Relaxed structures: Sc2SeS

Films of Sc2SeS with (11-20) faces were cut to different thicknesses. Each has the bulk's composition, and bare surfaces. Indices refer to the conventional cell of the ordered crystal (P63/mmc). The in-plane lattice was held at the bulk's, and all atoms relaxed.

Sc2SeS (P63/mmc), relaxed in PBEsol:
{"group": "P6_3/mmc", "cell": {"a": 3.668, "c": 12.524}, "sites": [["S", "2a", 0, 0, 0], ["Sc", "4f", "1/3", "2/3", 0.6102], ["Se", "2c", "1/3", "2/3", 0.25]]}

The (11-20) surface of Sc2SeS (P63/mmc), 3.7 Å film, relaxed in r2SCAN:
16
Lattice="12.6123 0 0 0 6.4462 0 0 0 14.8343" pbc="T T F"
Se 3.153 0 6.065
Se 9.459 0 6.065
S 0 3.223 6.358
S 6.306 3.223 6.358
Sc 1.569 1.612 7.417
Sc 4.737 1.612 7.417
Sc 7.876 1.612 7.417
Sc 11.043 1.612 7.417
Sc 1.569 4.835 7.417
Sc 4.737 4.835 7.417
Sc 7.876 4.835 7.417
Sc 11.043 4.835 7.417
S 0 0 8.476
S 6.306 0 8.476
Se 3.153 3.223 8.77
Se 9.459 3.223 8.77

The (11-20) surface of Sc2SeS (P63/mmc), 3.7 Å film, relaxed in PBEsol:
16
Lattice="12.5236 0 0 0 6.353 0 0 0 14.8343" pbc="T T F"
Se 3.131 0 6.058
Se 9.393 0 6.058
S 0 3.177 6.362
S 6.262 3.177 6.362
Sc 1.562 1.588 7.417
Sc 4.7 1.588 7.417
Sc 7.824 1.588 7.417
Sc 10.961 1.588 7.417
Sc 1.562 4.765 7.417
Sc 4.7 4.765 7.417
Sc 7.824 4.765 7.417
Sc 10.961 4.765 7.417
S 0 0 8.472
S 6.262 0 8.472
Se 3.131 3.177 8.777
Se 9.393 3.177 8.777

The (11-20) surface of Sc2SeS (P63/mmc), 5.5 Å film, relaxed in r2SCAN:
24
Lattice="12.6123 0 0 0 6.4462 0 0 0 16.6686" pbc="T T F"
Se 9.459 0.816 6.296
Se 3.153 5.631 6.296
S 0 3.223 6.449
S 6.306 3.223 6.449
Sc 1.39 1.151 6.733
Sc 4.916 1.151 6.733
Sc 7.696 5.295 6.733
Sc 11.222 5.295 6.733
S 0 0 8.334
S 6.306 0 8.334
Sc 7.751 1.97 8.334
Sc 11.167 1.97 8.334
Se 3.153 2.321 8.334
Se 9.459 4.125 8.334
Sc 1.445 4.476 8.334
Sc 4.861 4.476 8.334
Sc 1.39 1.151 9.935
Sc 4.916 1.151 9.935
Sc 7.696 5.295 9.935
Sc 11.222 5.295 9.935
S 0 3.223 10.219
S 6.306 3.223 10.219
Se 9.459 0.816 10.373
Se 3.153 5.631 10.373

The (11-20) surface of Sc2SeS (P63/mmc), 5.5 Å film, relaxed in PBEsol:
24
Lattice="12.5236 0 0 0 6.353 0 0 0 16.6686" pbc="T T F"
Se 9.393 0.834 6.331
Se 3.131 5.519 6.331
S 0 3.177 6.458
S 6.262 3.177 6.458
Sc 1.385 1.13 6.741
Sc 4.877 1.13 6.741
Sc 7.647 5.223 6.741
Sc 11.138 5.223 6.741
S 0 0 8.334
S 6.262 0 8.334
Sc 7.694 1.962 8.334
Sc 11.091 1.962 8.334
Se 3.131 2.269 8.334
Se 9.393 4.084 8.334
Sc 1.432 4.391 8.334
Sc 4.829 4.391 8.334
Sc 1.385 1.13 9.927
Sc 4.877 1.13 9.927
Sc 7.647 5.223 9.927
Sc 11.138 5.223 9.927
S 0 3.177 10.211
S 6.262 3.177 10.211
Se 9.393 0.834 10.337
Se 3.131 5.519 10.337

The (11-20) surface of Sc2SeS (P63/mmc), 7.3 Å film, relaxed in r2SCAN:
32
Lattice="12.6123 0 0 0 6.4462 0 0 0 18.5029" pbc="T T F"
Se 9.459 0.808 6.279
Se 3.153 5.639 6.279
S 0 3.223 6.356
S 6.306 3.223 6.356
Sc 1.385 1.128 6.786
Sc 4.921 1.128 6.786
Sc 7.691 5.318 6.786
Sc 11.227 5.318 6.786
Sc 7.725 2.079 8.238
Sc 11.194 2.079 8.238
Sc 1.418 4.367 8.238
Sc 4.888 4.367 8.238
Se 3.153 2.253 8.374
Se 9.459 4.193 8.374
S 0 0 8.465
S 6.306 0 8.465
S 0 3.223 10.037
S 6.306 3.223 10.037
Se 9.459 0.97 10.129
Se 3.153 5.476 10.129
Sc 1.418 1.144 10.265
Sc 4.888 1.144 10.265
Sc 7.725 5.302 10.265
Sc 11.194 5.302 10.265
Sc 7.691 2.095 11.717
Sc 11.227 2.095 11.717
Sc 1.385 4.352 11.717
Sc 4.921 4.352 11.717
S 0 0 12.147
S 6.306 0 12.147
Se 3.153 2.415 12.223
Se 9.459 4.031 12.223

The (11-20) surface of Sc2SeS (P63/mmc), 7.3 Å film, relaxed in PBEsol:
32
Lattice="12.5236 0 0 0 6.353 0 0 0 18.5029" pbc="T T F"
Se 9.393 0.812 6.327
Se 3.131 5.541 6.327
S 0 3.177 6.378
S 6.262 3.177 6.378
Sc 1.389 1.125 6.824
Sc 4.873 1.125 6.824
Sc 7.651 5.228 6.824
Sc 11.134 5.228 6.824
Sc 7.668 2.051 8.245
Sc 11.117 2.051 8.245
Sc 1.407 4.302 8.245
Sc 4.855 4.302 8.245
Se 3.131 2.224 8.407
Se 9.393 4.129 8.407
S 0 0 8.471
S 6.262 0 8.471
S 0 3.177 10.032
S 6.262 3.177 10.032
Se 9.393 0.953 10.096
Se 3.131 5.4 10.096
Sc 1.407 1.125 10.258
Sc 4.855 1.125 10.258
Sc 7.668 5.228 10.258
Sc 11.117 5.228 10.258
Sc 7.651 2.051 11.678
Sc 11.134 2.051 11.678
Sc 1.389 4.302 11.678
Sc 4.873 4.302 11.678
S 0 0 12.125
S 6.262 0 12.125
Se 3.131 2.364 12.176
Se 9.393 3.989 12.176

The (11-20) surface of Sc2SeS (P63/mmc), 9.2 Å film, relaxed in r2SCAN:
40
Lattice="12.6123 0 0 0 6.4462 0 0 0 20.3372" pbc="T T F"
Se 9.459 0.826 6.273
Se 3.153 5.621 6.273
S 0 3.223 6.386
S 6.306 3.223 6.386
Sc 1.403 1.152 6.745
Sc 4.903 1.152 6.745
Sc 7.709 5.294 6.745
Sc 11.21 5.294 6.745
Sc 7.749 2.007 8.181
Sc 11.17 2.007 8.181
Sc 1.442 4.439 8.181
Sc 4.864 4.439 8.181
Se 3.153 2.267 8.345
Se 9.459 4.179 8.345
S 0 0 8.366
S 6.306 0 8.366
Se 9.459 1.026 10.169
Sc 1.383 1.064 10.169
Sc 4.923 1.064 10.169
S 0 3.223 10.169
S 6.306 3.223 10.169
Se 3.153 5.42 10.169
Sc 7.689 5.382 10.169
Sc 11.229 5.382 10.169
S 0 0 11.971
S 6.306 0 11.971
Se 3.153 2.267 11.992
Se 9.459 4.179 11.992
Sc 7.749 2.007 12.156
Sc 11.17 2.007 12.156
Sc 1.442 4.439 12.156
Sc 4.864 4.439 12.156
Sc 1.403 1.152 13.592
Sc 4.903 1.152 13.592
Sc 7.709 5.294 13.592
Sc 11.21 5.294 13.592
S 0 3.223 13.951
S 6.306 3.223 13.951
Se 9.459 0.826 14.064
Se 3.153 5.621 14.064

The (11-20) surface of Sc2SeS (P63/mmc), 9.2 Å film, relaxed in PBEsol:
40
Lattice="12.5236 0 0 0 6.353 0 0 0 20.3372" pbc="T T F"
Se 9.393 0.84 6.344
Se 3.131 5.513 6.344
S 0 3.177 6.421
S 6.262 3.177 6.421
Sc 1.407 1.138 6.785
Sc 4.855 1.138 6.785
Sc 7.668 5.215 6.785
Sc 11.117 5.215 6.785
Sc 7.685 2.005 8.232
Sc 11.101 2.005 8.232
Sc 1.423 4.348 8.232
Sc 4.839 4.348 8.232
S 0 0 8.382
S 6.262 0 8.382
Se 3.131 2.225 8.387
Se 9.393 4.128 8.387
Se 9.393 1.021 10.169
Sc 1.373 1.052 10.169
Sc 4.889 1.052 10.169
S 0 3.177 10.169
S 6.262 3.177 10.169
Se 3.131 5.332 10.169
Sc 7.635 5.301 10.169
Sc 11.15 5.301 10.169
Se 3.131 2.225 11.95
Se 9.393 4.128 11.95
S 0 0 11.956
S 6.262 0 11.956
Sc 7.685 2.005 12.105
Sc 11.101 2.005 12.105
Sc 1.423 4.348 12.105
Sc 4.839 4.348 12.105
Sc 1.407 1.138 13.552
Sc 4.855 1.138 13.552
Sc 7.668 5.215 13.552
Sc 11.117 5.215 13.552
S 0 3.177 13.916
S 6.262 3.177 13.916
Se 9.393 0.84 13.993
Se 3.131 5.513 13.993
